Relaxed structures: Ta8Nb5

Films of Ta8Nb5 with (100) faces were cut to different thicknesses. Each has the bulk's composition, and bare surfaces. Indices refer to the conventional cell of the ordered crystal (P-1). On the cubic axes of the simpler crystal in which Nb and Ta aren't told apart, (100) is of the type {741}. The in-plane lattice was held at the bulk's, and all atoms relaxed.

The (100) surface of Ta8Nb5 (P-1), 5.2 Å film, relaxed in r2SCAN:
13
Lattice="5.4794 0.0093 0 0.001 8.106 0 0 0 17.7771" pbc="T T F"
Nb 4.569 1.507 6.715
Ta 1.984 2.756 7.094
Ta 4.926 4.01 7.346
Nb 2.522 5.366 7.686
Ta 0.008 6.675 8.149
Ta 2.997 0.007 8.407
Nb 0.493 1.355 8.889
Ta 3.469 2.712 9.37
Ta 0.98 4.14 9.628
Nb 3.945 5.459 10.091
Ta 1.541 6.816 10.431
Ta 4.483 8.069 10.683
Nb 1.897 1.212 11.062

The (100) surface of Ta8Nb5 (P-1), 5.2 Å film, relaxed in PBEsol:
13
Lattice="5.4341 0.0009 0 -0.0114 8.0374 0 0 0 17.7771" pbc="T T F"
Nb 4.521 1.49 6.718
Ta 1.974 2.714 7.096
Ta 4.894 3.971 7.356
Nb 2.491 5.31 7.715
Ta -0.007 6.635 8.139
Ta 2.958 0.003 8.408
Nb 0.487 1.343 8.889
Ta 3.45 2.684 9.369
Ta 0.97 4.088 9.638
Nb 3.906 5.414 10.062
Ta 1.503 6.753 10.421
Ta 4.423 8.01 10.681
Nb 1.887 1.196 11.059

The (100) surface of Ta8Nb5 (P-1), 10.5 Å film, relaxed in r2SCAN:
26
Lattice="5.4794 0.0093 0 0.001 8.106 0 0 0 23.0162" pbc="T T F"
Nb 4.597 1.355 6.747
Ta 2.007 2.69 7.086
Ta 4.921 3.975 7.291
Nb 2.491 5.339 7.622
Ta 0.027 6.666 8.1
Ta 2.979 8.066 8.41
Nb 0.49 1.32 8.918
Ta 3.509 2.692 9.321
Ta 0.97 4.076 9.647
Nb 3.964 5.411 10.055
Ta 1.529 6.734 10.508
Ta 4.461 8.064 10.916
Nb 1.965 1.346 11.25
Nb 4.995 2.729 11.766
Ta 2.499 4.116 12.101
Ta 5.431 5.446 12.508
Nb 2.996 6.77 12.961
Ta 0.511 8.095 13.369
Ta 3.45 1.383 13.696
Nb 0.99 2.744 14.098
Ta 3.981 4.114 14.606
Ta 1.454 5.504 14.916
Nb 4.469 6.841 15.395
Ta 2.039 0.099 15.725
Ta 4.952 1.385 15.93
Nb 2.362 2.719 16.269

The (100) surface of Ta8Nb5 (P-1), 10.5 Å film, relaxed in PBEsol:
26
Lattice="5.4341 0.0009 0 -0.0114 8.0374 0 0 0 23.0162" pbc="T T F"
Nb 4.554 1.33 6.777
Ta 1.995 2.649 7.103
Ta 4.885 3.935 7.319
Nb 2.465 5.284 7.663
Ta 0.01 6.62 8.109
Ta 2.94 7.99 8.433
Nb 0.483 1.311 8.939
Ta 3.473 2.664 9.333
Ta 0.957 4.036 9.664
Nb 3.925 5.36 10.065
Ta 1.502 6.676 10.51
Ta 4.412 7.992 10.914
Nb 1.948 1.33 11.261
Nb 4.947 2.699 11.755
Ta 2.472 4.074 12.102
Ta 5.382 5.39 12.506
Nb 2.959 6.707 12.951
Ta 0.493 8.029 13.352
Ta 3.422 1.365 13.683
Nb 0.979 2.717 14.077
Ta 3.944 4.077 14.583
Ta 1.44 5.446 14.907
Nb 4.419 6.782 15.353
Ta 2.01 0.094 15.697
Ta 4.9 1.38 15.914
Nb 2.341 2.699 16.239

The (100) surface of Ta8Nb5 (P-1), 15.7 Å film, relaxed in r2SCAN:
39
Lattice="5.4794 0.0093 0 0.001 8.106 0 0 0 28.2553" pbc="T T F"
Nb 4.576 1.402 6.722
Ta 1.987 2.711 7.065
Ta 4.901 3.999 7.268
Nb 2.474 5.355 7.617
Ta 0.019 6.699 8.081
Ta 2.961 8.096 8.375
Nb 0.467 1.34 8.895
Ta 3.488 2.704 9.307
Ta 0.951 4.087 9.631
Nb 3.944 5.433 10.02
Ta 1.504 6.754 10.474
Ta 4.437 8.079 10.881
Nb 1.935 1.356 11.255
Nb 4.984 2.712 11.754
Ta 2.501 4.077 12.093
Ta 5.42 5.42 12.455
Nb 2.973 6.763 12.926
Ta 0.518 8.097 13.332
Ta 3.449 1.361 13.695
Nb 0.987 2.71 14.128
Ta 4.004 4.068 14.56
Ta 1.456 5.429 14.924
Nb 4.481 6.772 15.329
Ta 2.032 0.009 15.801
Ta 4.952 1.352 16.163
Nb 2.469 2.718 16.501
Nb 0.039 4.064 17
Ta 3.016 5.456 17.374
Ta 0.471 6.772 17.782
Nb 3.509 8.102 18.235
Ta 1.023 1.333 18.624
Ta 3.964 2.725 18.948
Nb 1.506 4.08 19.361
Ta 4.493 5.439 19.88
Ta 1.955 6.826 20.174
Nb 4.979 0.074 20.639
Ta 2.552 1.43 20.987
Ta 5.466 2.719 21.191
Nb 2.877 4.028 21.534

The (100) surface of Ta8Nb5 (P-1), 15.7 Å film, relaxed in PBEsol:
39
Lattice="5.4341 0.0009 0 -0.0114 8.0374 0 0 0 28.2553" pbc="T T F"
Nb 4.538 1.382 6.773
Ta 1.984 2.678 7.102
Ta 4.878 3.962 7.321
Nb 2.461 5.304 7.677
Ta 0.014 6.653 8.117
Ta 2.932 8.021 8.423
Nb 0.469 1.331 8.937
Ta 3.462 2.679 9.342
Ta 0.947 4.049 9.67
Nb 3.913 5.38 10.057
Ta 1.486 6.694 10.5
Ta 4.397 8.007 10.904
Nb 1.926 1.341 11.284
Nb 4.939 2.681 11.765
Ta 2.472 4.038 12.113
Ta 5.376 5.366 12.476
Nb 2.938 6.703 12.937
Ta 0.494 8.033 13.336
Ta 3.422 1.342 13.698
Nb 0.974 2.685 14.128
Ta 3.961 4.029 14.557
Ta 1.443 5.376 14.92
Nb 4.433 6.706 15.319
Ta 2.007 0.006 15.78
Ta 4.91 1.334 16.142
Nb 2.443 2.69 16.49
Nb 0.023 4.03 16.971
Ta 2.974 5.402 17.351
Ta 0.451 6.715 17.756
Nb 3.458 8.029 18.198
Ta 1.002 1.322 18.585
Ta 3.921 2.692 18.913
Nb 1.479 4.04 19.318
Ta 4.439 5.388 19.832
Ta 1.923 6.756 20.138
Nb 4.921 0.067 20.578
Ta 2.505 1.41 20.935
Ta 5.398 2.694 21.153
Nb 2.844 3.99 21.483
